Relaxed structures from a DFT study of a single Ir adatom on Ir(111) with Cr in a quarter of its top layer

They can include metastable forms and reference structures, such as a clean host or a free molecule. Learned potentials proposed many of the starting structures, and made any amorphous part.

A clean slab (Cr4Ir60, net moment 7.6 μB), relaxed in r2SCAN+rVV10 with the first 32 atoms held:
64
Lattice="10.8442 0 0 5.4221 9.3913 0 0 0 22.1" pbc="T T F"
Ir 1.355 0.783 2
Ir 4.067 0.783 2
Ir 6.778 0.783 2
Ir 9.489 0.783 2
Ir 2.711 3.13 2
Ir 5.422 3.13 2
Ir 8.133 3.13 2
Ir 10.844 3.13 2
Ir 4.067 5.478 2
Ir 6.778 5.478 2
Ir 9.489 5.478 2
Ir 12.2 5.478 2
Ir 5.422 7.826 2
Ir 8.133 7.826 2
Ir 10.844 7.826 2
Ir 13.555 7.826 2
Ir 2.711 1.565 4.214
Ir 5.422 1.565 4.214
Ir 8.133 1.565 4.214
Ir 10.844 1.565 4.214
Ir 4.067 3.913 4.214
Ir 6.778 3.913 4.214
Ir 9.489 3.913 4.214
Ir 12.2 3.913 4.214
Ir 5.422 6.261 4.214
Ir 8.133 6.261 4.214
Ir 10.844 6.261 4.214
Ir 13.555 6.261 4.214
Ir 6.778 8.609 4.214
Ir 9.489 8.609 4.214
Ir 12.2 8.609 4.214
Ir 14.911 8.609 4.214
Ir 0.003 0.002 6.403
Ir 2.708 0.002 6.403
Ir 5.425 0.002 6.403
Ir 8.13 0.002 6.403
Ir 1.355 2.344 6.403
Ir 4.067 2.348 6.415
Ir 6.778 2.344 6.403
Ir 9.489 2.348 6.415
Ir 2.714 4.697 6.403
Ir 5.419 4.697 6.403
Ir 8.136 4.697 6.403
Ir 10.841 4.697 6.403
Ir 4.067 7.04 6.403
Ir 6.778 7.043 6.415
Ir 9.489 7.04 6.403
Ir 12.2 7.043 6.415
Cr 1.355 0.783 8.647
Ir 4.067 0.795 8.56
Cr 6.778 0.783 8.647
Ir 9.489 0.795 8.56
Ir 2.722 3.124 8.56
Ir 5.412 3.124 8.56
Ir 8.144 3.124 8.56
Ir 10.834 3.124 8.56
Cr 4.067 5.478 8.647
Ir 6.778 5.49 8.56
Cr 9.489 5.478 8.647
Ir 12.2 5.49 8.56
Ir 5.433 7.82 8.56
Ir 8.123 7.82 8.56
Ir 10.855 7.82 8.56
Ir 13.545 7.82 8.56

A clean slab (Cr4Ir60, net moment 6 μB), relaxed in PBEsol with the first 32 atoms held:
64
Lattice="10.834 0 0 5.417 9.3825 0 0 0 22.0792" pbc="T T F"
Ir 1.354 0.782 1.998
Ir 4.063 0.782 1.998
Ir 6.771 0.782 1.998
Ir 9.48 0.782 1.998
Ir 2.708 3.127 1.998
Ir 5.417 3.127 1.998
Ir 8.126 3.127 1.998
Ir 10.834 3.127 1.998
Ir 4.063 5.473 1.998
Ir 6.771 5.473 1.998
Ir 9.48 5.473 1.998
Ir 12.188 5.473 1.998
Ir 5.417 7.819 1.998
Ir 8.126 7.819 1.998
Ir 10.834 7.819 1.998
Ir 13.543 7.819 1.998
Ir 2.708 1.564 4.21
Ir 5.417 1.564 4.21
Ir 8.126 1.564 4.21
Ir 10.834 1.564 4.21
Ir 4.063 3.909 4.21
Ir 6.771 3.909 4.21
Ir 9.48 3.909 4.21
Ir 12.188 3.909 4.21
Ir 5.417 6.255 4.21
Ir 8.126 6.255 4.21
Ir 10.834 6.255 4.21
Ir 13.543 6.255 4.21
Ir 6.771 8.601 4.21
Ir 9.48 8.601 4.21
Ir 12.188 8.601 4.21
Ir 14.897 8.601 4.21
Ir 0.009 0.005 6.408
Ir 2.699 0.005 6.408
Ir 5.426 0.005 6.408
Ir 8.116 0.005 6.408
Ir 1.354 2.335 6.408
Ir 4.063 2.346 6.405
Ir 6.771 2.335 6.408
Ir 9.48 2.346 6.405
Ir 2.718 4.697 6.408
Ir 5.408 4.697 6.408
Ir 8.135 4.697 6.408
Ir 10.825 4.697 6.408
Ir 4.063 7.026 6.408
Ir 6.771 7.037 6.405
Ir 9.48 7.026 6.408
Ir 12.188 7.037 6.405
Cr 1.354 0.782 8.539
Ir 4.063 0.794 8.55
Cr 6.771 0.782 8.539
Ir 9.48 0.794 8.55
Ir 2.719 3.122 8.55
Ir 5.407 3.122 8.55
Ir 8.136 3.122 8.55
Ir 10.824 3.122 8.55
Cr 4.063 5.473 8.539
Ir 6.771 5.485 8.55
Cr 9.48 5.473 8.539
Ir 12.188 5.485 8.55
Ir 5.427 7.813 8.55
Ir 8.115 7.813 8.55
Ir 10.844 7.813 8.55
Ir 13.532 7.813 8.55

A clean slab (Cr4Ir60, net moment 7.1 μB), relaxed in RPBE with the first 32 atoms held:
64
Lattice="10.9924 0 0 5.4962 9.5197 0 0 0 22.4021" pbc="T T F"
Ir 1.374 0.793 2.027
Ir 4.122 0.793 2.027
Ir 6.87 0.793 2.027
Ir 9.618 0.793 2.027
Ir 2.748 3.173 2.027
Ir 5.496 3.173 2.027
Ir 8.244 3.173 2.027
Ir 10.992 3.173 2.027
Ir 4.122 5.553 2.027
Ir 6.87 5.553 2.027
Ir 9.618 5.553 2.027
Ir 12.366 5.553 2.027
Ir 5.496 7.933 2.027
Ir 8.244 7.933 2.027
Ir 10.992 7.933 2.027
Ir 13.741 7.933 2.027
Ir 2.748 1.587 4.271
Ir 5.496 1.587 4.271
Ir 8.244 1.587 4.271
Ir 10.992 1.587 4.271
Ir 4.122 3.967 4.271
Ir 6.87 3.967 4.271
Ir 9.618 3.967 4.271
Ir 12.367 3.967 4.271
Ir 5.496 6.346 4.271
Ir 8.244 6.346 4.271
Ir 10.992 6.346 4.271
Ir 13.741 6.346 4.271
Ir 6.87 8.726 4.271
Ir 9.618 8.726 4.271
Ir 12.366 8.726 4.271
Ir 15.115 8.726 4.271
Ir 0.006 0.003 6.492
Ir 2.742 0.003 6.492
Ir 5.502 0.003 6.492
Ir 8.238 0.003 6.492
Ir 1.374 2.373 6.492
Ir 4.122 2.38 6.498
Ir 6.87 2.373 6.492
Ir 9.618 2.38 6.498
Ir 2.754 4.763 6.492
Ir 5.49 4.763 6.492
Ir 8.25 4.763 6.492
Ir 10.986 4.763 6.492
Ir 4.122 7.133 6.492
Ir 6.87 7.14 6.498
Ir 9.618 7.133 6.492
Ir 12.367 7.14 6.498
Cr 1.374 0.793 8.71
Ir 4.122 0.806 8.674
Cr 6.87 0.793 8.71
Ir 9.618 0.806 8.674
Ir 2.759 3.167 8.674
Ir 5.486 3.167 8.674
Ir 8.255 3.167 8.674
Ir 10.982 3.167 8.674
Cr 4.122 5.553 8.71
Ir 6.87 5.565 8.674
Cr 9.618 5.553 8.71
Ir 12.367 5.565 8.674
Ir 5.507 7.927 8.674
Ir 8.234 7.927 8.674
Ir 11.003 7.927 8.674
Ir 13.73 7.927 8.674
